Relaxed structures from a DFT study of interstitial Fe at the 90° Shockley partial in Si (Fd-3m)

They can include metastable forms and reference structures, such as a clean host or a free molecule. Learned potentials proposed many of the starting structures, and made any amorphous part.

The defect in the dipole's cell (FeSi576, charge -1, net moment 3 μB), relaxed in r2SCAN:
577
Lattice="18.8433 -18.9121 -0.0004 21.0148 18.9121 -0.0003 0 0 15.3992" pbc="T T T"
Si 16.455 -12.996 0.042
Si 23.086 -12.987 0.043
Si 18.67 -12.205 0.036
Si 25.256 -12.149 0.037
Si 11.92 -9.875 0.029
Si 7.476 -6.664 0.049
Si 9.705 -5.794 0.045
Si 30.696 5.741 0.034
Si 32.933 6.629 0.043
Si 26.252 9.053 0.001
Si 28.494 9.846 0.03
Si 15.172 12.17 0.028
Si 21.755 12.212 0.035
Si 17.347 13.001 0.036
Si 23.971 12.999 0.046
Si 21.011 -16.15 0.096
Si 16.554 -15.355 0.08
Si 9.697 -3.376 0.066
Si 31.796 -2.92 0.081
Si 5.072 -2.749 0.105
Si 35.359 2.747 0.091
Si 8.647 2.901 0.128
Si 30.711 3.294 0.062
Si 4.342 3.572 0.099
Si 17.253 15.352 0.084
Si 23.875 15.359 0.087
Si 19.429 16.162 0.09
Si 37.962 -0.391 0.171
Si 2.49 0.405 0.184
Si 35.707 0.396 0.226
Si 4.745 -0.392 0.255
Si 31.4 -0.65 0.443
Si 9.092 0.622 0.529
Si 11.359 0.631 1.425
Si 29.027 -0.503 1.536
Si 15.736 -0.397 1.695
Si 26.458 -3.554 1.823
Si 13.147 -3.478 1.824
Si 19.895 -3.543 1.835
Si 28.668 -2.82 1.793
Si 15.446 -2.744 1.822
Si 22.129 -2.735 1.831
Si 22.367 -0.382 1.788
Si 17.995 0.394 1.763
Si 24.609 0.418 1.762
Si 18.277 2.743 1.82
Si 24.948 2.76 1.844
Si 11.774 2.913 1.784
Si 20.512 3.55 1.836
Si 13.987 3.6 1.804
Si 14.05 5.94 1.844
Si 15.291 -9.848 1.926
Si 21.95 -9.838 1.919
Si 28.521 -9.787 1.867
Si 17.522 -9.059 1.916
Si 24.146 -9.025 1.91
Si 30.736 -6.771 1.862
Si 17.556 -6.696 1.877
Si 24.171 -6.679 1.873
Si 13.083 -5.861 1.878
Si 19.789 -5.902 1.871
Si 26.377 -5.898 1.853
Si 27.246 3.5 1.873
Si 20.625 5.909 1.871
Si 27.32 5.872 1.897
Si 16.257 6.704 1.866
Si 22.858 6.701 1.882
Si 9.686 6.808 1.861
Si 16.281 9.048 1.904
Si 22.896 9.063 1.918
Si 11.903 9.823 1.865
Si 25.129 9.847 1.931
Si 18.478 9.854 1.916
Si 17.697 -16.144 2.014
Si 19.894 -15.349 2.013
Si 13.086 -13.035 1.974
Si 19.788 -12.992 1.967
Si 15.313 -12.219 1.96
Si 21.985 -12.194 1.962
Si 10.811 -9.038 1.955
Si 10.826 -6.631 1.957
Si 32.919 -5.973 1.956
Si 6.321 -5.891 1.979
Si 32.866 -3.641 2.018
Si 6.25 -3.517 2.016
Si 35 -2.76 2.018
Si 8.469 -2.651 2.027
Si 31.962 2.625 2.019
Si 5.441 2.771 2.034
Si 34.181 3.504 2.007
Si 7.568 3.667 2.039
Si 7.508 5.999 1.968
Si 29.589 6.604 1.953
Si 29.609 9.015 1.953
Si 18.444 12.208 1.956
Si 25.108 12.217 1.965
Si 20.642 13.003 1.965
Si 20.541 15.359 2.009
Si 22.738 16.153 2.019
Si 1.421 -0.398 2.102
Si 39.028 0.409 2.092
Si 34.636 -0.415 2.171
Si 5.813 0.424 2.203
Si 32.344 0.283 2.338
Si 8.091 -0.311 2.387
Si 12.371 -0.305 3.421
Si 27.973 0.335 3.488
Si 14.663 0.406 3.596
Si 29.645 -3.728 3.733
Si 25.42 -2.732 3.738
Si 12.025 -2.648 3.74
Si 19.06 -0.4 3.701
Si 25.703 -0.383 3.652
Si 21.306 0.411 3.718
Si 14.991 2.751 3.722
Si 17.214 3.538 3.748
Si 10.771 3.763 3.735
Si 18.638 -9.843 3.846
Si 25.227 -9.817 3.839
Si 14.166 -9.056 3.847
Si 20.852 -9.047 3.839
Si 27.422 -9.039 3.795
Si 14.196 -6.674 3.808
Si 20.884 -6.689 3.8
Si 27.425 -6.719 3.779
Si 29.642 -6.034 3.776
Si 16.449 -5.905 3.797
Si 23.097 -5.882 3.793
Si 16.548 -3.542 3.754
Si 23.201 -3.527 3.758
Si 18.808 -2.753 3.757
Si 28.378 2.662 3.774
Si 21.591 2.761 3.763
Si 23.85 3.552 3.772
Si 17.321 5.894 3.786
Si 23.96 5.914 3.806
Si 10.778 6.069 3.774
Si 12.996 6.748 3.773
Si 19.535 6.699 3.8
Si 26.214 6.685 3.824
Si 13 9.069 3.792
Si 19.571 9.057 3.836
Si 15.199 9.839 3.831
Si 21.786 9.851 3.847
Si 21.012 -16.15 3.945
Si 16.558 -15.353 3.933
Si 16.456 -12.993 3.891
Si 23.085 -12.988 3.893
Si 18.67 -12.203 3.886
Si 25.256 -12.151 3.886
Si 11.927 -9.861 3.879
Si 7.477 -6.664 3.897
Si 9.706 -5.794 3.894
Si 9.697 -3.376 3.916
Si 35.363 2.75 3.945
Si 30.721 3.36 3.905
Si 4.343 3.571 3.948
Si 30.714 5.778 3.89
Si 32.945 6.651 3.894
Si 26.25 9.061 3.855
Si 28.495 9.847 3.878
Si 15.17 12.173 3.875
Si 21.757 12.211 3.884
Si 17.345 13.002 3.886
Si 23.972 12.998 3.895
Si 17.25 15.354 3.936
Si 23.878 15.358 3.935
Si 19.427 16.162 3.94
Si 31.777 -2.88 3.955
Si 5.074 -2.749 3.954
Si 37.957 -0.393 4.021
Si 2.495 0.405 4.031
Si 8.646 2.901 3.977
Si 4.749 -0.392 4.103
Si 35.698 0.396 4.077
Si 31.307 -0.604 4.327
Si 9.092 0.622 4.378
Si 29.049 -0.595 5.309
Si 11.357 0.631 5.274
Si 15.734 -0.396 5.549
Si 28.652 -2.884 5.644
Si 22.392 -0.381 5.634
Si 17.993 0.395 5.62
Si 24.646 0.412 5.594
Si 11.772 2.914 5.634
Si 28.52 -9.788 5.718
Si 30.736 -6.773 5.711
Si 17.559 -6.693 5.727
Si 24.167 -6.686 5.722
Si 13.084 -5.858 5.729
Si 19.792 -5.9 5.722
Si 26.372 -5.913 5.701
Si 26.437 -3.574 5.668
Si 13.147 -3.476 5.675
Si 19.9 -3.54 5.686
Si 15.447 -2.743 5.673
Si 22.135 -2.732 5.681
Si 18.275 2.744 5.673
Si 24.959 2.756 5.688
Si 27.262 3.491 5.699
Si 13.985 3.602 5.654
Si 20.509 3.551 5.69
Si 14.048 5.942 5.695
Si 20.624 5.91 5.723
Si 27.33 5.867 5.741
Si 16.256 6.703 5.713
Si 22.856 6.703 5.735
Si 9.685 6.807 5.711
Si 16.282 9.045 5.749
Si 11.903 9.822 5.716
Si 13.091 -13.025 5.824
Si 19.789 -12.992 5.817
Si 15.318 -12.214 5.811
Si 21.986 -12.195 5.811
Si 15.294 -9.843 5.777
Si 21.949 -9.84 5.768
Si 17.525 -9.056 5.767
Si 10.814 -9.032 5.805
Si 24.144 -9.03 5.76
Si 10.827 -6.627 5.808
Si 32.92 -5.976 5.804
Si 6.321 -5.89 5.828
Si 7.508 5.999 5.818
Si 29.594 6.62 5.805
Si 29.609 9.025 5.805
Si 22.896 9.065 5.769
Si 18.478 9.854 5.764
Si 25.127 9.852 5.783
Si 18.446 12.207 5.804
Si 25.107 12.22 5.816
Si 20.644 13.003 5.814
Si 17.703 -16.142 5.864
Si 19.898 -15.348 5.862
Si 32.862 -3.645 5.864
Si 6.25 -3.517 5.866
Si 34.995 -2.759 5.868
Si 8.469 -2.65 5.877
Si 1.428 -0.398 5.946
Si 39.039 0.411 5.934
Si 31.958 2.648 5.861
Si 5.441 2.771 5.883
Si 34.18 3.514 5.856
Si 7.568 3.666 5.889
Si 20.545 15.358 5.855
Si 22.741 16.152 5.866
Si 34.628 -0.411 6.021
Si 5.814 0.423 6.053
Si 8.091 -0.311 6.237
Si 32.338 0.306 6.187
Si 12.367 -0.304 7.271
Si 28.055 0.311 7.325
Si 14.657 0.407 7.445
Si 25.754 -0.386 7.481
Si 27.423 -9.038 7.646
Si 27.428 -6.717 7.631
Si 29.646 -6.036 7.629
Si 16.452 -5.903 7.647
Si 23.102 -5.88 7.644
Si 29.653 -3.731 7.596
Si 16.551 -3.54 7.604
Si 23.209 -3.523 7.608
Si 18.813 -2.751 7.607
Si 25.432 -2.73 7.589
Si 12.023 -2.648 7.591
Si 19.075 -0.399 7.551
Si 21.329 0.41 7.565
Si 28.393 2.657 7.608
Si 14.988 2.752 7.572
Si 21.6 2.761 7.61
Si 17.209 3.54 7.597
Si 23.861 3.55 7.617
Si 10.771 3.763 7.585
Si 17.318 5.897 7.636
Si 10.777 6.069 7.625
Si 19.532 6.701 7.649
Si 12.994 6.751 7.625
Si 12.998 9.073 7.646
Si 16.46 -12.99 7.741
Si 23.086 -12.988 7.743
Si 18.674 -12.201 7.736
Si 25.257 -12.151 7.737
Si 11.93 -9.856 7.729
Si 18.641 -9.841 7.697
Si 25.228 -9.816 7.69
Si 14.169 -9.052 7.698
Si 20.855 -9.045 7.689
Si 7.476 -6.66 7.749
Si 14.198 -6.671 7.658
Si 20.888 -6.686 7.651
Si 9.706 -5.792 7.745
Si 30.717 5.788 7.74
Si 23.965 5.913 7.654
Si 26.219 6.681 7.668
Si 32.949 6.657 7.745
Si 19.569 9.059 7.685
Si 26.252 9.059 7.703
Si 15.201 9.83 7.678
Si 21.785 9.853 7.697
Si 28.494 9.853 7.73
Si 15.176 12.16 7.717
Si 21.756 12.212 7.734
Si 17.348 13 7.733
Si 23.972 13 7.746
Si 21.013 -16.15 7.795
Si 16.561 -15.35 7.78
Si 9.696 -3.375 7.766
Si 31.789 -2.884 7.803
Si 5.074 -2.75 7.804
Si 35.366 2.755 7.79
Si 8.646 2.901 7.828
Si 30.73 3.373 7.754
Si 4.344 3.571 7.798
Si 17.257 15.352 7.779
Si 23.878 15.359 7.786
Si 19.432 16.161 7.785
Si 37.974 -0.391 7.858
Si 2.497 0.405 7.879
Si 35.726 0.403 7.907
Si 4.75 -0.392 7.952
Si 31.344 -0.604 8.183
Si 9.09 0.622 8.23
Si 11.356 0.631 9.126
Si 29.093 -0.586 9.193
Si 15.732 -0.396 9.394
Si 24.697 0.405 9.441
Si 26.451 -3.565 9.522
Si 13.146 -3.476 9.524
Si 19.906 -3.538 9.535
Si 28.668 -2.872 9.504
Si 15.445 -2.743 9.521
Si 22.144 -2.73 9.531
Si 22.425 -0.381 9.479
Si 17.99 0.396 9.461
Si 18.274 2.745 9.518
Si 24.97 2.753 9.533
Si 11.772 2.914 9.485
Si 27.27 3.485 9.539
Si 13.985 3.602 9.505
Si 20.508 3.552 9.533
Si 14.048 5.941 9.545
Si 15.296 -9.841 9.627
Si 21.951 -9.838 9.619
Si 28.521 -9.786 9.569
Si 17.528 -9.054 9.617
Si 24.146 -9.026 9.61
Si 30.734 -6.762 9.572
Si 17.562 -6.691 9.577
Si 24.172 -6.681 9.573
Si 32.929 -5.995 9.645
Si 13.083 -5.858 9.578
Si 19.796 -5.897 9.572
Si 26.377 -5.905 9.554
Si 20.624 5.911 9.57
Si 27.333 5.862 9.585
Si 16.256 6.704 9.565
Si 22.857 6.703 9.581
Si 9.685 6.809 9.562
Si 16.281 9.047 9.602
Si 22.895 9.065 9.618
Si 11.901 9.83 9.571
Si 25.128 9.848 9.632
Si 18.478 9.854 9.614
Si 17.701 -16.142 9.713
Si 19.897 -15.348 9.711
Si 13.095 -13.023 9.674
Si 19.79 -12.991 9.667
Si 15.321 -12.212 9.661
Si 21.987 -12.193 9.662
Si 10.814 -9.033 9.656
Si 10.827 -6.627 9.658
Si 6.321 -5.891 9.68
Si 32.886 -3.673 9.694
Si 6.249 -3.517 9.717
Si 35.007 -2.762 9.71
Si 8.468 -2.65 9.728
Si 31.969 2.65 9.705
Si 5.441 2.771 9.734
Si 34.186 3.518 9.704
Si 7.568 3.667 9.74
Si 7.508 6 9.669
Si 29.594 6.623 9.654
Si 29.609 9.027 9.655
Si 18.445 12.208 9.654
Si 25.107 12.218 9.666
Si 20.643 13.003 9.664
Si 20.544 15.359 9.705
Si 22.74 16.153 9.716
Si 1.429 -0.397 9.794
Si 34.677 -0.409 9.847
Si 39.042 0.412 9.78
Si 5.811 0.423 9.904
Si 32.417 0.318 9.997
Si 8.089 -0.311 10.088
Si 12.368 -0.305 11.121
Si 28.11 0.311 11.23
Si 25.794 -0.382 11.347
Si 14.66 0.407 11.294
Si 25.443 -2.722 11.444
Si 12.023 -2.649 11.441
Si 19.068 -0.4 11.389
Si 21.319 0.409 11.394
Si 14.991 2.751 11.421
Si 17.213 3.54 11.447
Si 10.771 3.763 11.436
Si 18.641 -9.841 11.547
Si 25.23 -9.813 11.54
Si 14.167 -9.055 11.547
Si 20.856 -9.043 11.539
Si 27.425 -9.032 11.497
Si 14.197 -6.673 11.508
Si 20.891 -6.685 11.501
Si 27.431 -6.709 11.484
Si 29.642 -6.007 11.489
Si 16.45 -5.905 11.496
Si 23.106 -5.875 11.494
Si 29.66 -3.694 11.469
Si 16.549 -3.541 11.452
Si 23.218 -3.519 11.459
Si 18.81 -2.752 11.453
Si 28.39 2.658 11.453
Si 21.593 2.76 11.452
Si 23.852 3.548 11.454
Si 17.32 5.897 11.486
Si 23.962 5.91 11.499
Si 10.777 6.069 11.475
Si 19.534 6.7 11.499
Si 26.219 6.672 11.514
Si 12.995 6.75 11.474
Si 12.999 9.072 11.495
Si 19.57 9.058 11.536
Si 15.201 9.834 11.531
Si 21.785 9.852 11.547
Si 21.012 -16.149 11.645
Si 16.558 -15.352 11.631
Si 16.459 -12.993 11.592
Si 23.086 -12.986 11.593
Si 18.673 -12.201 11.586
Si 25.257 -12.148 11.587
Si 11.929 -9.86 11.579
Si 7.476 -6.664 11.6
Si 9.705 -5.794 11.596
Si 9.696 -3.376 11.617
Si 31.824 -2.91 11.62
Si 35.363 2.751 11.642
Si 30.723 3.368 11.591
Si 4.343 3.572 11.648
Si 30.718 5.782 11.584
Si 32.948 6.652 11.594
Si 26.252 9.053 11.552
Si 28.494 9.847 11.582
Si 15.175 12.165 11.573
Si 21.755 12.212 11.585
Si 17.348 13.001 11.584
Si 23.971 12.999 11.596
Si 17.257 15.352 11.63
Si 23.876 15.359 11.636
Si 19.432 16.162 11.636
Si 5.072 -2.749 11.654
Si 37.98 -0.39 11.709
Si 2.491 0.405 11.732
Si 8.646 2.901 11.678
Si 4.745 -0.391 11.804
Si 35.734 0.401 11.756
Si 31.42 -0.632 11.922
Si 9.09 0.622 12.079
Si 11.357 0.631 12.975
Si 29.266 -0.447 13.112
Si 15.736 -0.397 13.243
Si 22.385 -0.383 13.316
Si 17.997 0.394 13.309
Si 24.638 0.41 13.252
Si 11.773 2.913 13.334
Si 28.521 -9.786 13.418
Si 30.736 -6.764 13.416
Si 17.557 -6.695 13.426
Si 24.184 -6.667 13.423
Si 13.082 -5.861 13.428
Si 19.79 -5.901 13.42
Si 26.392 -5.877 13.404
Si 13.146 -3.478 13.374
Si 19.898 -3.542 13.382
Si 26.492 -3.527 13.372
Si 28.702 -2.753 13.368
Si 15.446 -2.744 13.371
Si 22.133 -2.734 13.375
Si 18.278 2.744 13.369
Si 24.944 2.752 13.374
Si 20.513 3.55 13.383
Si 27.239 3.47 13.373
Si 13.986 3.601 13.354
Si 27.323 5.85 13.435
Si 14.05 5.94 13.393
Si 20.625 5.909 13.419
Si 16.257 6.705 13.416
Si 22.858 6.7 13.43
Si 9.686 6.809 13.412
Si 11.903 9.829 13.418
Si 13.086 -13.039 13.523
Si 19.791 -12.99 13.517
Si 15.313 -12.221 13.511
Si 21.988 -12.19 13.511
Si 15.291 -9.849 13.476
Si 21.956 -9.833 13.468
Si 17.523 -9.059 13.466
Si 10.811 -9.04 13.506
Si 24.152 -9.016 13.46
Si 10.825 -6.632 13.508
Si 32.926 -5.985 13.503
Si 6.32 -5.891 13.53
Si 32.884 -3.659 13.546
Si 31.938 2.612 13.529
Si 7.508 5.999 13.518
Si 29.587 6.602 13.5
Si 16.281 9.048 13.454
Si 29.607 9.013 13.507
Si 22.896 9.063 13.468
Si 25.128 9.846 13.48
Si 18.478 9.855 13.465
Si 18.444 12.208 13.505
Si 25.107 12.217 13.515
Si 20.642 13.004 13.515
Si 17.7 -16.142 13.563
Si 19.896 -15.347 13.562
Si 6.248 -3.517 13.567
Si 35.01 -2.758 13.564
Si 8.468 -2.65 13.577
Si 39.032 0.41 13.639
Si 5.441 2.771 13.584
Si 34.167 3.498 13.555
Si 7.567 3.667 13.59
Si 20.541 15.36 13.557
Si 22.738 16.153 13.568
Si 1.422 -0.398 13.65
Si 34.681 -0.407 13.699
Si 32.398 0.284 13.802
Si 5.81 0.423 13.754
Si 8.089 -0.311 13.938
Si 12.37 -0.305 14.969
Fe 29.987 0.905 14.986
Si 27.807 0.297 15.123
Si 14.662 0.406 15.143
Si 19.068 -0.401 15.243
Si 25.594 -0.416 15.2
Si 27.423 -9.034 15.345
Si 20.881 -6.693 15.35
Si 27.428 -6.712 15.331
Si 29.641 -6.021 15.332
Si 16.447 -5.908 15.346
Si 23.093 -5.889 15.343
Si 29.643 -3.712 15.293
Si 16.548 -3.543 15.302
Si 23.19 -3.538 15.306
Si 18.809 -2.753 15.303
Si 25.41 -2.761 15.289
Si 12.024 -2.649 15.29
Si 21.318 0.41 15.251
Si 28.279 2.661 15.327
Si 14.992 2.751 15.27
Si 21.597 2.76 15.307
Si 17.214 3.539 15.297
Si 23.857 3.548 15.312
Si 10.772 3.763 15.285
Si 17.32 5.896 15.336
Si 10.778 6.069 15.324
Si 12.996 6.749 15.323
Si 19.535 6.699 15.349
Si 13 9.07 15.342
Si 18.637 -9.845 15.396
Si 25.228 -9.814 15.389
Si 14.16 -9.064 15.396
Si 20.851 -9.05 15.388
Si 14.193 -6.679 15.357
Si 23.962 5.91 15.352
Si 26.218 6.673 15.365
Si 19.57 9.058 15.386
Si 15.2 9.837 15.384
Si 21.785 9.851 15.397
